Relaxed structures from a DFT study of interstitial Cl in amorphous In-Ga-Zn oxide (In:Ga:Zn = 1:3:2)

They can include metastable forms and reference structures, such as a clean host or a free molecule. Learned potentials proposed many of the starting structures, and made any amorphous part.

A periodic cell (ClGa36In12O96Zn24, charge -1), relaxed in r2SCAN:
169
Lattice="12.9295 0 0 0 12.9295 0 0 0 12.9295" pbc="T T T"
Ga 4.008 6.646 0.122
O 1.779 11.442 0.099
Ga 1.006 7.697 0.167
O 6.787 1.908 0.45
O 2.101 2.064 0.609
O 5.507 7.589 0.644
Ga 3.906 1.978 0.653
O 4.683 10.476 0.76
O 4.267 0.176 0.938
In 8.337 3.404 0.864
O 6.265 4.987 1.047
O 0.401 6.193 0.993
Cl 11.986 3.006 1.124
Ga 7.21 6.638 1.079
In 11.255 5.99 1.363
Ga 11.045 9.683 1.397
O 3.319 5.632 1.478
O 1.518 8.749 1.644
Ga 1.342 10.612 1.7
O 7.313 12.159 1.693
O 10.378 12.593 1.653
O 0.537 0.428 1.915
O 8.934 5.109 1.902
O 12.428 10.768 2.035
Ga 6.899 1.022 2.068
O 4.445 2.957 2.132
O 10.787 7.931 2.064
Ga 4.797 4.754 2.166
O 9.356 9.984 2.154
Ga 1.384 2.034 2.321
Zn 1.484 5.211 2.262
In 4.978 11.666 2.517
Ga 8.966 11.714 2.464
O 8.373 2.012 2.554
O 7.447 7.65 2.595
Ga 11.956 12.662 2.668
O 2.705 11.335 2.798
Ga 9.135 8.301 3.099
O 1.02 3.596 3.158
O 11.368 5.186 3.27
Ga 2.211 8.069 3.267
O 5.681 0.644 3.425
O 3.983 8.406 3.487
Zn 5.675 7.549 3.574
O 11.283 1.278 3.735
Ga 9.385 4.981 3.692
O 5.262 5.586 3.69
O 2.392 1.281 3.759
Zn 4.143 1.99 3.817
Zn 12.053 3.384 3.777
O 1.59 6.447 3.86
Ga 9.433 1.533 4.038
Ga 1.859 12.465 3.999
O 9.157 12.441 4.133
O 9.536 6.782 4.298
O 5.49 10.707 4.26
O 1.635 9.383 4.427
O 0.02 12.338 4.35
O 9.889 3.416 4.577
Zn 11.555 6.535 4.638
O 8.964 9.371 4.678
In 3.647 9.947 4.986
Zn 7.038 9.861 5.104
O 7.907 4.909 5.179
Zn 6.314 1.113 5.315
In 5.858 4.522 5.319
O 6.478 7.971 5.342
O 8.147 1.659 5.438
O 5.035 2.661 5.352
Ga 12.148 0.757 5.452
O 2.79 11.898 5.522
O 12.442 2.677 5.637
Ga 1.521 5.846 5.602
Zn 8.049 6.874 5.613
O 12.668 5.364 5.822
O 11.675 8.096 5.795
Zn 0.446 9.066 5.812
Ga 9.461 11.791 5.864
Ga 8.534 3.338 6.127
Ga 10.016 8.882 6.121
O 2.427 4.38 6.193
O 10.602 0.259 6.343
O 7.727 11.257 6.324
In 1.366 2.624 6.735
O 0.634 0.615 6.765
Ga 11.64 3.967 6.809
O 1.309 7.319 6.804
Zn 5.217 7.617 6.833
O 3.875 8.964 6.783
O 10.462 10.515 6.797
O 5.117 5.613 6.883
Ga 1.571 11.957 6.909
O 8.979 7.742 7.11
O 0.526 10.489 7.114
O 5.904 0.524 7.152
O 9.945 3.085 7.351
O 7.118 3.553 7.434
Zn 3.905 4.069 7.409
O 10.724 5.506 7.375
In 12.307 6.814 7.621
Zn 4.021 0.54 7.708
Ga 7.016 12.066 7.779
Zn 9.943 1.231 7.865
O 3.082 2.261 7.879
Zn 2.494 8.363 7.968
O 0.017 3.511 8.131
O 2.736 12.143 8.317
Zn 6.405 2.071 8.472
Zn 6.366 5.257 8.451
O 6.267 7.631 8.456
In 11.85 10.497 8.455
O 8.484 12.88 8.54
Zn 9.535 4.679 8.577
Ga 8.133 7.652 8.723
O 12.094 8.48 8.844
O 5.929 11.137 8.946
O 4.798 4.23 9.204
O 8.098 5.836 9.259
O 3.236 7.053 9.399
O 10.736 0.896 9.591
O 4.775 0.986 9.571
Zn 6.117 9.25 9.565
O 2.248 9.514 9.594
O 12.738 6.025 9.655
Ga 0.371 4.294 9.776
O 8.052 9.089 9.835
Ga 2.039 11.352 9.848
O 0.206 11.617 9.895
Ga 3.609 5.401 10.033
O 10.491 10.893 9.976
Ga 9.514 12.439 10.03
In 3.169 2.271 10.134
O 2.205 4.173 10.106
O 7.149 1.948 10.234
Ga 5.058 12.177 10.159
In 12.668 0.937 10.279
O 10.03 4.019 10.304
Ga 11.995 7.563 10.48
O 10.167 7.454 10.615
Ga 3.238 8.422 10.658
O 1.739 0.907 10.785
Zn 8.716 2.715 10.788
O 12.605 3.039 10.938
O 3.519 11.601 10.976
O 4.922 9.046 11.08
In 9.071 5.773 11.284
Zn 11.82 11.101 11.5
O 4.484 5.577 11.64
In 9.069 8.987 11.65
Ga 6.157 1.447 11.669
O 5.967 12.555 11.708
O 8.964 12.652 11.746
O 12.87 8.378 11.832
O 4.602 2.547 11.918
Ga 11.136 3.577 11.882
O 7.729 4.209 11.892
O 12.129 0.038 12.131
Zn 5.848 4.342 12.056
O 2.696 7.677 12.276
O 9.75 2.396 12.464
O 10.797 5.294 12.454
O 8.261 7.156 12.618
O 7.383 9.89 12.562
O 10.693 9.957 12.57
Zn 7.517 11.776 12.622
Ga 5.709 9.237 12.761
Ga 3.598 11.703 12.818
Zn 1.032 0.428 12.869
Zn 10.368 0.558 12.865

A periodic cell (ClGa36In12O96Zn24, charge -1), relaxed in HSE06:
169
Lattice="12.9295 0 0 0 12.9295 0 0 0 12.9295" pbc="T T T"
Ga 4.032 6.645 0.126
O 1.794 11.443 0.108
Ga 1.041 7.709 0.158
O 6.779 1.907 0.458
O 2.101 2.047 0.614
Ga 3.901 1.968 0.651
O 5.517 7.586 0.659
O 4.701 10.484 0.763
O 4.269 0.169 0.934
In 8.34 3.383 0.865
O 6.207 4.994 1.028
O 0.424 6.207 0.978
Cl 12.016 2.986 1.099
Ga 7.241 6.581 1.114
In 11.309 6.032 1.351
Ga 11.046 9.694 1.395
O 3.312 5.639 1.471
O 1.524 8.754 1.645
Ga 1.344 10.614 1.7
O 7.338 12.159 1.686
O 10.392 12.589 1.662
O 0.539 0.426 1.925
O 8.789 5.103 1.924
O 10.781 7.939 2.049
O 12.433 10.764 2.033
Ga 6.903 1.005 2.063
O 4.418 2.959 2.125
Ga 4.773 4.752 2.163
O 9.374 9.994 2.171
Ga 1.385 2.031 2.322
Zn 1.495 5.21 2.26
O 8.377 1.993 2.544
In 4.953 11.664 2.522
Ga 8.977 11.722 2.47
O 7.451 7.658 2.59
Ga 11.961 12.666 2.674
O 2.697 11.341 2.798
O 1 3.592 3.142
Ga 9.13 8.309 3.095
O 11.322 5.189 3.226
Ga 2.208 8.071 3.269
O 5.685 0.632 3.415
O 3.973 8.412 3.49
Zn 5.67 7.558 3.559
O 11.28 1.286 3.738
Ga 9.353 4.986 3.671
O 5.26 5.588 3.675
O 2.398 1.279 3.752
Zn 4.154 1.982 3.805
Zn 12.037 3.396 3.771
O 1.596 6.447 3.859
Ga 9.433 1.54 4.032
Ga 1.854 12.471 3.998
O 9.164 12.442 4.137
O 9.525 6.778 4.284
O 5.467 10.708 4.255
O 0.017 12.349 4.348
O 1.631 9.374 4.43
O 9.873 3.429 4.555
Zn 11.517 6.522 4.641
O 8.957 9.36 4.681
In 3.636 9.939 4.988
Zn 7.029 9.874 5.105
O 7.896 4.912 5.193
Zn 6.323 1.126 5.316
O 5.06 2.678 5.324
In 5.856 4.537 5.294
O 6.472 7.979 5.331
Ga 12.15 0.77 5.448
O 8.157 1.669 5.432
O 2.776 11.882 5.514
O 12.441 2.684 5.64
Ga 1.496 5.844 5.596
Zn 8.046 6.891 5.602
O 12.645 5.363 5.791
O 11.662 8.095 5.798
Zn 0.428 9.075 5.808
Ga 9.469 11.798 5.866
Ga 8.537 3.345 6.123
Ga 10.011 8.886 6.124
O 2.406 4.388 6.196
O 10.614 0.258 6.343
O 7.736 11.267 6.329
O 0.652 0.627 6.74
In 1.361 2.632 6.743
Ga 11.648 3.977 6.811
O 1.286 7.306 6.808
Zn 5.231 7.619 6.832
O 3.858 8.936 6.761
O 10.462 10.516 6.794
O 5.141 5.601 6.872
Ga 1.565 11.961 6.903
O 8.976 7.744 7.109
O 0.51 10.504 7.106
O 5.906 0.523 7.154
O 9.955 3.102 7.337
Zn 3.896 4.086 7.403
O 10.751 5.512 7.403
O 7.148 3.536 7.455
In 12.304 6.828 7.628
Zn 4.017 0.546 7.714
Ga 7.026 12.075 7.781
Zn 9.963 1.243 7.857
O 3.077 2.268 7.872
Zn 2.504 8.331 7.971
O 0.029 3.532 8.124
O 2.733 12.137 8.306
Zn 6.38 5.215 8.442
Zn 6.427 2.051 8.478
O 6.271 7.671 8.451
In 11.854 10.495 8.451
O 8.487 12.9 8.54
Zn 9.549 4.682 8.59
Ga 8.121 7.647 8.715
O 12.077 8.482 8.85
O 5.952 11.155 8.96
O 4.785 4.241 9.196
O 8.099 5.84 9.26
O 3.241 7.046 9.41
O 10.759 0.897 9.578
O 4.763 0.986 9.571
Zn 6.153 9.268 9.593
O 2.272 9.502 9.593
O 12.752 6.033 9.658
Ga 0.373 4.3 9.776
Ga 2.046 11.331 9.832
O 8.084 9.057 9.858
O 0.221 11.61 9.888
Ga 3.605 5.396 10.044
O 10.508 10.918 9.951
Ga 9.528 12.453 10.018
In 3.163 2.271 10.123
O 2.205 4.168 10.109
Ga 5.055 12.183 10.161
In 12.67 0.936 10.292
O 7.139 1.954 10.254
O 10.013 4.029 10.328
Ga 12.007 7.565 10.485
O 10.194 7.428 10.68
Ga 3.266 8.419 10.658
O 1.728 0.939 10.772
Zn 8.701 2.724 10.821
O 12.58 3.051 10.922
O 3.516 11.608 10.972
O 4.938 9.053 11.093
In 9.062 5.766 11.3
Zn 11.813 11.093 11.486
O 4.48 5.575 11.64
Ga 6.148 1.443 11.68
In 9.065 8.945 11.683
O 5.967 12.556 11.705
O 8.975 12.647 11.732
O 12.892 8.37 11.832
O 4.594 2.534 11.919
Ga 11.13 3.574 11.896
O 7.723 4.208 11.916
O 12.132 0.029 12.124
Zn 5.834 4.33 12.069
O 2.724 7.684 12.278
O 9.75 2.39 12.482
O 10.738 5.255 12.524
O 8.245 7.134 12.627
O 7.39 9.883 12.557
O 10.689 9.941 12.567
Zn 7.523 11.769 12.61
Ga 5.722 9.225 12.781
Ga 3.608 11.694 12.814
Zn 1.029 0.417 12.879
Zn 10.371 0.545 12.866
